Relaxed crystal structures

K7Ca8PbBi8Cl48 (P-1), relaxed in HSEsol:
{"group": "P-1", "cell": {"a": 13.389, "b": 14.017, "c": 14.16, "alpha": 60.43, "beta": 88.26, "gamma": 89.57}, "sites": [["K", "1a", 0, 0, 0], ["K", "1b", 0, 0, 0.5], ["K", "1c", 0, 0.5, 0], ["K", "1d", 0.5, 0, 0], ["K", "1e", 0.5, 0.5, 0], ["K", "1f", 0.5, 0, 0.5], ["K", "1g", 0, 0.5, 0.5], ["Ca", "2i", 0.2483, 0.8394, 0.8224], ["Ca", "2i", 0.2486, 0.3372, 0.3259], ["Ca", "2i", 0.249, 0.8296, 0.3272], ["Ca", "2i", 0.2537, 0.3341, 0.8324], ["Pb", "1h", 0.5, 0.5, 0.5], ["Bi", "2i", 0.2401, 0.669, 0.153], ["Bi", "2i", 0.2504, 0.1634, 0.1649], ["Bi", "2i", 0.2511, 0.6651, 0.6614], ["Bi", "2i", 0.2552, 0.1726, 0.6579], ["Cl", "2i", 0.1265, 0.8211, 0.985], ["Cl", "2i", 0.1287, 0.4967, 0.1801], ["Cl", "2i", 0.1317, 0.6813, 0.3119], ["Cl", "2i", 0.1353, 0.686, 0.8056], ["Cl", "2i", 0.1359, 0.9976, 0.1823], ["Cl", "2i", 0.1374, 0.1805, 0.3165], ["Cl", "2i", 0.1382, 0.4973, 0.6844], ["Cl", "2i", 0.1389, 0.8134, 0.4993], ["Cl", "2i", 0.1398, 0.3152, 0.0029], ["Cl", "2i", 0.1402, 0.3207, 0.4988], ["Cl", "2i", 0.1425, 0.0099, 0.6697], ["Cl", "2i", 0.1431, 0.1829, 0.8143], ["Cl", "2i", 0.3555, 0.6851, 0.9864], ["Cl", "2i", 0.3558, 0.8188, 0.1673], ["Cl", "2i", 0.3577, 0.5148, 0.2885], ["Cl", "2i", 0.3602, 0.671, 0.4886], ["Cl", "2i", 0.362, 0.5052, 0.8139], ["Cl", "2i", 0.3618, 0.998, 0.312], ["Cl", "2i", 0.364, 0.3143, 0.1775], ["Cl", "2i", 0.3637, 0.8184, 0.6729], ["Cl", "2i", 0.3647, 0.0064, 0.8053], ["Cl", "2i", 0.3654, 0.1835, 0.9952], ["Cl", "2i", 0.3674, 0.1924, 0.4879], ["Cl", "2i", 0.3704, 0.3269, 0.6724]]}

K7NaCa8Bi8Cl48 (P-3), relaxed in HSEsol:
{"group": "P-3", "cell": {"a": 14.099, "c": 13.196}, "sites": [["K", "1a", 0, 0, 0], ["K", "3e", 0.5, 0, 0], ["K", "3f", 0.5, 0, 0.5], ["Na", "1b", 0, 0, 0.5], ["Ca", "2d", "1/3", "2/3", 0.2542], ["Ca", "6g", 0.1654, 0.3316, 0.7465], ["Bi", "2d", "1/3", "2/3", 0.749], ["Bi", "6g", 0.1648, 0.3312, 0.2542], ["Cl", "6g", 0.0003, 0.6829, 0.6321], ["Cl", "6g", 0.001, 0.1856, 0.1356], ["Cl", "6g", 0.0008, 0.8281, 0.3657], ["Cl", "6g", 0.0015, 0.6831, 0.1401], ["Cl", "6g", 0.181, 0.4978, 0.1407], ["Cl", "6g", 0.1827, 0.5006, 0.6343], ["Cl", "6g", 0.1834, 0.6835, 0.8625], ["Cl", "6g", 0.1829, 0.685, 0.3685]]}

K7TlCa8Bi8Cl48 (P-3), relaxed in HSEsol:
{"group": "P-3", "cell": {"a": 14.119, "c": 13.385}, "sites": [["K", "1a", 0, 0, 0], ["K", "3e", 0.5, 0, 0], ["K", "3f", 0.5, 0, 0.5], ["Tl", "1b", 0, 0, 0.5], ["Ca", "2d", "1/3", "2/3", 0.2488], ["Ca", "6g", 0.1665, 0.3335, 0.7503], ["Bi", "2d", "1/3", "2/3", 0.7501], ["Bi", "6g", 0.1666, 0.3338, 0.2492], ["Cl", "6g", 0.0013, 0.1855, 0.3634], ["Cl", "6g", 0.0006, 0.3175, 0.1362], ["Cl", "6g", 0.0011, 0.8185, 0.1372], ["Cl", "6g", 0.0016, 0.6829, 0.3622], ["Cl", "6g", 0.1819, 0.4994, 0.3619], ["Cl", "6g", 0.183, 0.5012, 0.8632], ["Cl", "6g", 0.1834, 0.6823, 0.637], ["Cl", "6g", 0.1826, 0.6836, 0.1356]]}
